Relaxed structures from a DFT study of H at the Σ11 (113)[1-10] symmetric tilt grain boundary in fcc Rh

They can include metastable forms and reference structures, such as a clean host or a free molecule. Learned potentials proposed many of the starting structures, and made any amorphous part.

A slab (HRh168), relaxed in r2SCAN with the first 21 atoms held:
169
Lattice="9.4061 4.4566 0 0 8.9132 0 0 0 39.15" pbc="T T F"
Rh 1.341 5.662 18.885
Rh 4.028 5.662 18.885
Rh 6.716 5.662 18.885
Rh 9.403 5.662 18.885
Rh 2.685 10.119 18.885
Rh 5.372 10.119 18.885
Rh 8.059 10.119 18.885
Rh 1.341 3.236 20.149
Rh 4.028 3.236 20.149
Rh 6.716 3.236 20.149
Rh 2.685 7.693 20.149
Rh 5.372 7.693 20.149
Rh 8.059 7.693 20.149
Rh 9.403 12.149 20.149
Rh 1.341 5.663 21.413
Rh 4.028 5.664 21.413
Rh 6.716 5.664 21.413
Rh 9.403 5.664 21.413
Rh 2.685 10.12 21.413
Rh 5.372 10.12 21.413
Rh 8.059 10.12 21.413
H 2.683 5.335 5.384
Rh 1.345 5.71 6.453
Rh 4.022 5.709 6.452
Rh 6.714 5.704 6.476
Rh 9.398 5.705 6.476
Rh 2.683 10.166 6.476
Rh 5.374 10.162 6.477
Rh 8.058 10.161 6.476
Rh 6.72 3.263 7.44
Rh 2.685 7.725 7.449
Rh 5.377 7.719 7.446
Rh 8.055 7.719 7.441
Rh 9.399 12.176 7.446
Rh 1.335 3.256 7.452
Rh 4.034 3.256 7.452
Rh 1.339 0.797 8.645
Rh 5.374 5.247 8.648
Rh 2.684 5.255 8.64
Rh 8.054 5.255 8.647
Rh 4.028 9.71 8.646
Rh 6.72 9.712 8.648
Rh 9.399 9.704 8.647
Rh 2.684 2.84 9.78
Rh 5.372 2.842 9.775
Rh 1.338 7.296 9.774
Rh 4.029 7.296 9.775
Rh 6.713 7.295 9.777
Rh 9.402 7.298 9.775
Rh 8.06 11.751 9.777
Rh 1.341 4.87 10.908
Rh 4.027 4.87 10.908
Rh 6.721 4.867 10.924
Rh 9.404 4.869 10.913
Rh 2.684 9.325 10.913
Rh 5.37 9.325 10.913
Rh 8.054 9.324 10.925
Rh 1.34 2.439 12.053
Rh 4.027 2.439 12.053
Rh 2.683 6.894 12.051
Rh 5.371 6.893 12.053
Rh 8.06 6.893 12.053
Rh 6.712 11.35 12.052
Rh 9.402 11.35 12.053
Rh 2.683 4.462 13.215
Rh 5.369 4.462 13.218
Rh 8.057 4.462 13.215
Rh 1.34 8.918 13.217
Rh 4.026 8.918 13.217
Rh 6.716 8.918 13.215
Rh 9.404 8.918 13.219
Rh 2.683 2.029 14.351
Rh 1.34 6.485 14.351
Rh 4.026 6.485 14.351
Rh 6.713 6.485 14.353
Rh 9.402 6.485 14.352
Rh 5.37 10.942 14.352
Rh 8.059 10.942 14.353
Rh 1.34 4.051 15.504
Rh 4.027 4.051 15.504
Rh 6.715 4.05 15.505
Rh 2.683 8.507 15.504
Rh 5.371 8.507 15.502
Rh 8.058 8.507 15.505
Rh 9.402 12.964 15.503
Rh 1.34 1.625 16.641
Rh 2.684 6.081 16.642
Rh 5.371 6.082 16.642
Rh 8.059 6.081 16.642
Rh 4.027 10.538 16.641
Rh 6.715 10.538 16.642
Rh 9.402 10.539 16.642
Rh 2.684 3.644 17.822
Rh 5.371 3.644 17.822
Rh 1.34 8.101 17.823
Rh 4.027 8.101 17.823
Rh 6.715 8.101 17.82
Rh 9.402 8.101 17.822
Rh 8.059 12.558 17.82
Rh 2.683 3.645 22.473
Rh 5.371 3.645 22.473
Rh 1.34 8.102 22.473
Rh 4.027 8.102 22.473
Rh 6.714 8.102 22.473
Rh 9.402 8.102 22.473
Rh 8.059 12.558 22.473
Rh 1.34 1.625 23.655
Rh 2.684 6.082 23.656
Rh 5.371 6.082 23.655
Rh 8.059 6.082 23.656
Rh 4.028 10.539 23.656
Rh 6.715 10.539 23.655
Rh 9.402 10.539 23.655
Rh 1.34 4.052 24.797
Rh 4.027 4.052 24.797
Rh 6.715 4.052 24.797
Rh 2.683 8.508 24.797
Rh 5.371 8.509 24.798
Rh 8.059 8.509 24.797
Rh 9.402 12.965 24.798
Rh 2.683 2.028 25.936
Rh 1.339 6.484 25.936
Rh 4.027 6.484 25.936
Rh 6.714 6.484 25.936
Rh 9.402 6.484 25.936
Rh 5.37 10.941 25.936
Rh 8.058 10.941 25.936
Rh 2.683 4.46 27.097
Rh 5.371 4.46 27.097
Rh 8.058 4.46 27.097
Rh 1.34 8.917 27.097
Rh 4.027 8.916 27.097
Rh 6.714 8.917 27.097
Rh 9.402 8.917 27.097
Rh 1.34 2.435 28.241
Rh 4.028 2.435 28.241
Rh 2.684 6.892 28.241
Rh 5.372 6.892 28.241
Rh 8.059 6.892 28.241
Rh 6.715 11.348 28.241
Rh 9.403 11.348 28.241
Rh 1.34 4.863 29.372
Rh 4.028 4.863 29.372
Rh 6.715 4.863 29.372
Rh 9.403 4.863 29.372
Rh 2.684 9.32 29.372
Rh 5.371 9.32 29.372
Rh 8.059 9.32 29.372
Rh 2.684 2.818 30.505
Rh 5.371 2.818 30.505
Rh 1.34 7.275 30.505
Rh 4.028 7.275 30.505
Rh 6.715 7.275 30.505
Rh 9.402 7.275 30.505
Rh 8.059 11.732 30.505
Rh 1.341 0.825 31.71
Rh 2.685 5.282 31.71
Rh 5.372 5.282 31.71
Rh 8.06 5.282 31.71
Rh 4.029 9.739 31.71
Rh 6.716 9.739 31.71
Rh 9.403 9.739 31.71
Rh 1.339 3.272 32.673
Rh 4.027 3.272 32.673
Rh 6.714 3.272 32.673
Rh 2.683 7.728 32.673
Rh 5.371 7.728 32.673
Rh 8.058 7.728 32.673
Rh 9.402 12.185 32.673

A slab (HRh168), relaxed in r2SCAN with the first 21 atoms held:
169
Lattice="9.4061 4.4566 0 0 8.9132 0 0 0 39.15" pbc="T T F"
Rh 1.341 5.662 18.885
Rh 4.028 5.662 18.885
Rh 6.716 5.662 18.885
Rh 9.403 5.662 18.885
Rh 2.685 10.119 18.885
Rh 5.372 10.119 18.885
Rh 8.059 10.119 18.885
Rh 1.341 3.236 20.149
Rh 4.028 3.236 20.149
Rh 6.716 3.236 20.149
Rh 2.685 7.693 20.149
Rh 5.372 7.693 20.149
Rh 8.059 7.693 20.149
Rh 9.403 12.149 20.149
Rh 1.341 5.663 21.413
Rh 4.028 5.664 21.413
Rh 6.716 5.664 21.413
Rh 9.403 5.664 21.413
Rh 2.685 10.12 21.413
Rh 5.372 10.12 21.413
Rh 8.059 10.12 21.413
H 4.029 4.068 5.868
Rh 1.332 5.706 6.478
Rh 4.027 5.728 6.473
Rh 6.721 5.706 6.478
Rh 9.397 5.695 6.479
Rh 2.668 10.137 6.472
Rh 5.386 10.137 6.472
Rh 8.063 10.152 6.479
Rh 4.028 3.246 7.39
Rh 1.33 3.251 7.447
Rh 6.726 3.251 7.447
Rh 0.002 7.711 7.444
Rh 2.678 7.722 7.438
Rh 5.379 7.722 7.438
Rh 8.055 7.711 7.444
Rh 2.684 5.246 8.643
Rh 5.371 5.246 8.642
Rh 4.028 9.715 8.639
Rh 1.339 0.799 8.655
Rh 8.058 5.246 8.651
Rh 6.717 9.712 8.656
Rh 9.403 9.703 8.651
Rh 2.686 2.837 9.775
Rh 5.37 2.837 9.775
Rh 1.344 7.293 9.778
Rh 4.028 7.292 9.774
Rh 6.711 7.292 9.778
Rh 9.401 7.292 9.779
Rh 8.06 11.749 9.779
Rh 1.344 4.863 10.911
Rh 4.028 4.864 10.91
Rh 6.712 4.863 10.911
Rh 9.402 4.863 10.915
Rh 2.686 9.323 10.911
Rh 5.371 9.323 10.911
Rh 8.06 9.32 10.915
Rh 4.027 2.436 12.049
Rh 1.336 2.433 12.059
Rh 2.684 6.89 12.053
Rh 5.37 6.89 12.053
Rh 8.057 6.89 12.052
Rh 6.718 11.346 12.059
Rh 9.403 11.346 12.052
Rh 2.683 4.458 13.218
Rh 5.37 4.458 13.217
Rh 8.057 4.459 13.218
Rh 1.34 8.914 13.217
Rh 4.027 8.916 13.215
Rh 6.714 8.914 13.217
Rh 9.402 8.916 13.218
Rh 2.684 2.026 14.351
Rh 1.34 6.483 14.352
Rh 4.027 6.483 14.351
Rh 6.713 6.482 14.352
Rh 9.402 6.483 14.35
Rh 5.369 10.939 14.351
Rh 8.057 10.94 14.35
Rh 1.34 4.048 15.505
Rh 4.027 4.048 15.505
Rh 6.714 4.049 15.505
Rh 2.684 8.505 15.504
Rh 5.371 8.505 15.504
Rh 8.058 8.505 15.505
Rh 9.402 12.961 15.505
Rh 1.34 1.623 16.642
Rh 2.683 6.08 16.642
Rh 5.371 6.08 16.642
Rh 8.06 6.08 16.641
Rh 4.027 10.537 16.642
Rh 6.715 10.536 16.642
Rh 9.401 10.537 16.641
Rh 2.684 3.644 17.822
Rh 5.371 3.644 17.822
Rh 1.34 8.1 17.821
Rh 4.027 8.1 17.822
Rh 6.715 8.1 17.821
Rh 9.402 8.101 17.821
Rh 8.059 12.557 17.821
Rh 2.683 3.645 22.473
Rh 5.371 3.645 22.473
Rh 1.34 8.102 22.473
Rh 4.027 8.102 22.474
Rh 6.714 8.102 22.473
Rh 9.402 8.102 22.473
Rh 8.058 12.559 22.473
Rh 1.34 1.626 23.655
Rh 2.684 6.083 23.655
Rh 5.371 6.082 23.655
Rh 8.059 6.082 23.655
Rh 4.027 10.539 23.656
Rh 6.715 10.539 23.656
Rh 9.402 10.539 23.655
Rh 1.34 4.052 24.797
Rh 4.027 4.052 24.797
Rh 6.715 4.052 24.797
Rh 2.683 8.509 24.797
Rh 5.371 8.509 24.797
Rh 8.059 8.509 24.797
Rh 9.402 12.965 24.797
Rh 2.683 2.028 25.936
Rh 1.339 6.485 25.936
Rh 4.027 6.485 25.936
Rh 6.714 6.485 25.936
Rh 9.402 6.485 25.936
Rh 5.37 10.941 25.936
Rh 8.058 10.941 25.936
Rh 2.683 4.46 27.097
Rh 5.371 4.46 27.097
Rh 8.058 4.46 27.097
Rh 1.34 8.917 27.097
Rh 4.027 8.917 27.097
Rh 6.714 8.917 27.097
Rh 9.402 8.917 27.097
Rh 1.341 2.436 28.241
Rh 4.028 2.435 28.241
Rh 2.684 6.892 28.241
Rh 5.372 6.892 28.241
Rh 8.059 6.892 28.241
Rh 6.715 11.349 28.241
Rh 9.403 11.349 28.241
Rh 1.34 4.863 29.371
Rh 4.028 4.864 29.371
Rh 6.715 4.864 29.371
Rh 9.402 4.863 29.371
Rh 2.684 9.32 29.371
Rh 5.371 9.32 29.371
Rh 8.059 9.32 29.371
Rh 2.684 2.819 30.505
Rh 5.371 2.819 30.505
Rh 1.34 7.275 30.505
Rh 4.028 7.275 30.505
Rh 6.715 7.275 30.505
Rh 9.402 7.275 30.505
Rh 8.059 11.732 30.505
Rh 1.341 0.826 31.71
Rh 2.685 5.282 31.71
Rh 5.372 5.282 31.71
Rh 8.06 5.282 31.71
Rh 4.029 9.739 31.71
Rh 6.716 9.739 31.71
Rh 9.403 9.739 31.71
Rh 1.339 3.272 32.673
Rh 4.027 3.272 32.673
Rh 6.714 3.272 32.673
Rh 2.683 7.729 32.673
Rh 5.371 7.729 32.673
Rh 8.058 7.729 32.673
Rh 9.402 12.185 32.673

A slab (HRh168), relaxed in r2SCAN with the first 21 atoms held:
169
Lattice="9.4061 4.4566 0 0 8.9132 0 0 0 39.15" pbc="T T F"
Rh 1.341 5.662 18.885
Rh 4.028 5.662 18.885
Rh 6.716 5.662 18.885
Rh 9.403 5.662 18.885
Rh 2.685 10.119 18.885
Rh 5.372 10.119 18.885
Rh 8.059 10.119 18.885
Rh 1.341 3.236 20.149
Rh 4.028 3.236 20.149
Rh 6.716 3.236 20.149
Rh 2.685 7.693 20.149
Rh 5.372 7.693 20.149
Rh 8.059 7.693 20.149
Rh 9.403 12.149 20.149
Rh 1.341 5.663 21.413
Rh 4.028 5.664 21.413
Rh 6.716 5.664 21.413
Rh 9.403 5.664 21.413
Rh 2.685 10.12 21.413
Rh 5.372 10.12 21.413
Rh 8.059 10.12 21.413
Rh 1.34 5.701 6.479
Rh 4.027 5.701 6.479
Rh 6.714 5.701 6.479
Rh 9.402 5.701 6.479
Rh 2.683 10.158 6.479
Rh 5.371 10.158 6.479
Rh 8.058 10.158 6.479
Rh 1.341 3.256 7.442
Rh 4.029 3.256 7.442
Rh 6.716 3.256 7.442
Rh 2.685 7.713 7.442
Rh 5.372 7.713 7.442
Rh 8.06 7.713 7.442
Rh 9.403 12.169 7.442
Rh 1.34 0.791 8.648
Rh 2.684 5.248 8.648
Rh 5.372 5.248 8.648
Rh 8.059 5.248 8.648
Rh 4.028 9.705 8.648
Rh 6.715 9.705 8.648
Rh 9.403 9.705 8.648
Rh 2.684 2.836 9.777
Rh 5.371 2.836 9.777
Rh 1.34 7.293 9.777
Rh 4.027 7.293 9.777
Rh 6.715 7.293 9.777
Rh 9.402 7.293 9.777
Rh 8.059 11.749 9.777
Rh 1.341 4.865 10.914
Rh 4.028 4.865 10.914
Rh 6.716 4.865 10.914
Rh 9.403 4.865 10.914
Rh 2.685 9.321 10.914
Rh 5.372 9.322 10.914
Rh 8.059 9.322 10.913
Rh 1.34 2.433 12.053
Rh 4.027 2.433 12.053
Rh 2.683 6.89 12.053
Rh 5.371 6.89 12.053
Rh 8.058 6.89 12.053
Rh 6.715 11.347 12.053
Rh 9.402 11.347 12.053
Rh 2.683 4.458 13.218
Rh 5.371 4.458 13.218
Rh 8.058 4.458 13.218
Rh 1.339 8.915 13.218
Rh 4.027 8.915 13.218
Rh 6.714 8.915 13.218
Rh 9.402 8.915 13.218
Rh 2.683 2.026 14.352
Rh 1.339 6.483 14.352
Rh 4.027 6.483 14.352
Rh 6.714 6.483 14.352
Rh 9.402 6.483 14.352
Rh 5.37 10.94 14.352
Rh 8.058 10.94 14.352
Rh 1.34 4.048 15.505
Rh 4.027 4.048 15.504
Rh 6.715 4.048 15.505
Rh 2.684 8.505 15.505
Rh 5.371 8.505 15.505
Rh 8.059 8.505 15.504
Rh 9.402 12.961 15.505
Rh 1.34 1.623 16.642
Rh 2.684 6.08 16.642
Rh 5.371 6.08 16.642
Rh 8.059 6.08 16.642
Rh 4.028 10.537 16.642
Rh 6.715 10.537 16.642
Rh 9.402 10.537 16.642
Rh 2.684 3.644 17.821
Rh 5.371 3.644 17.822
Rh 1.34 8.1 17.822
Rh 4.028 8.1 17.822
Rh 6.715 8.1 17.822
Rh 9.402 8.1 17.822
Rh 8.059 12.557 17.822
Rh 2.683 3.645 22.473
Rh 5.372 3.646 22.475
Rh 1.34 8.102 22.473
Rh 4.027 8.102 22.473
Rh 6.714 8.102 22.475
Rh 9.402 8.102 22.472
Rh 8.058 12.558 22.473
Rh 1.34 1.626 23.655
Rh 2.683 6.082 23.655
Rh 5.371 6.082 23.654
Rh 8.059 6.082 23.655
Rh 4.027 10.539 23.655
Rh 6.715 10.539 23.654
Rh 9.403 10.539 23.655
Rh 1.34 4.052 24.797
Rh 4.027 4.052 24.796
Rh 6.716 4.052 24.798
Rh 2.682 8.509 24.797
Rh 5.37 8.509 24.799
Rh 8.059 8.508 24.797
Rh 9.403 12.965 24.798
Rh 2.683 2.028 25.935
Rh 1.339 6.485 25.937
Rh 4.026 6.484 25.935
Rh 6.715 6.486 25.935
Rh 9.402 6.485 25.935
Rh 5.37 10.942 25.935
Rh 8.058 10.94 25.936
Rh 2.683 4.46 27.095
Rh 5.369 4.46 27.097
Rh 8.055 4.459 27.09
Rh 1.34 8.919 27.1
Rh 4.031 8.916 27.09
Rh 6.716 8.916 27.097
Rh 9.403 8.917 27.096
Rh 1.34 2.435 28.243
Rh 4.025 2.434 28.242
Rh 2.683 6.894 28.242
Rh 5.372 6.89 28.238
Rh 8.062 6.89 28.242
Rh 6.715 11.347 28.238
Rh 9.404 11.35 28.242
Rh 1.34 4.862 29.374
Rh 4.023 4.863 29.37
Rh 6.714 4.863 29.368
Rh 9.405 4.864 29.373
Rh 2.683 9.321 29.372
Rh 5.373 9.32 29.368
Rh 8.063 9.32 29.37
Rh 2.683 2.817 30.509
Rh 5.371 2.817 30.5
Rh 1.34 7.286 30.512
Rh 4.029 7.283 30.496
Rh 6.716 7.273 30.5
Rh 9.403 7.274 30.509
Rh 8.057 11.74 30.496
Rh 2.691 5.292 31.712
Rh 5.367 5.281 31.706
Rh 8.048 5.278 31.703
Rh 4.038 9.734 31.703
Rh 6.72 9.738 31.706
Rh 9.396 9.748 31.713
Rh 1.342 0.816 31.762
Rh 1.34 3.299 32.677
Rh 4.034 3.277 32.672
Rh 6.709 3.266 32.67
Rh 2.699 7.707 32.678
Rh 5.375 7.723 32.67
Rh 8.051 7.734 32.672
Rh 9.386 12.164 32.678
H 1.343 1.637 33.282
